Relaxed surfaces of HgAs4O6Ar (P6/mmm)

Miller indices refer to the conventional cell with roughly a = 5.4 Å, c = 10.4 Å. A slab's termination, or an adsorbate's site, needn't be the most stable one. Unless it was free, the lattice is the bulk crystal's, which may come from another functional.

A (0001) slab (1 Ar, 4 As, 1 Hg and 6 O atoms), relaxed in r2SCAN+rVV10 with the first 6 atoms held:
12
Lattice="5.3396 0 0 -2.6698 4.6242 0 0 0 23.0032" pbc="T T F"
O 2.67 0 9.646
O -1.335 2.312 9.646
O 1.335 2.312 9.646
As 2.67 1.541 10.572
As 0 3.083 10.572
Ar 0 0 12.79
Hg 0 0 7.163
As 2.67 1.541 14.995
As 0 3.083 14.995
O 2.67 0 15.897
O -1.335 2.312 15.897
O 1.335 2.312 15.897

A (0001) slab (2 Ar, 8 As, 2 Hg and 12 O atoms), relaxed in r2SCAN+rVV10:
24
Lattice="5.3396 0 0 0 9.2484 0 0 0 25.5795" pbc="T T F"
Hg 0 0 7.223
O 2.67 0 9.683
O 1.337 2.316 9.682
O 4.003 2.316 9.682
O 0 4.624 9.682
O 1.337 6.933 9.682
O 4.003 6.933 9.682
As 2.67 1.542 10.585
As 0 3.084 10.585
As 0 6.165 10.585
As 2.67 7.706 10.585
Ar 0 0 12.781
Ar 2.67 4.624 12.798
As 2.67 1.54 14.995
As 0 3.082 14.995
As 0 6.167 14.995
As 2.67 7.708 14.995
O 2.67 0 15.898
O 1.333 2.308 15.897
O 4.006 2.308 15.897
O 0 4.624 15.896
O 1.333 6.94 15.897
O 4.006 6.94 15.897
Hg 2.67 4.624 18.357
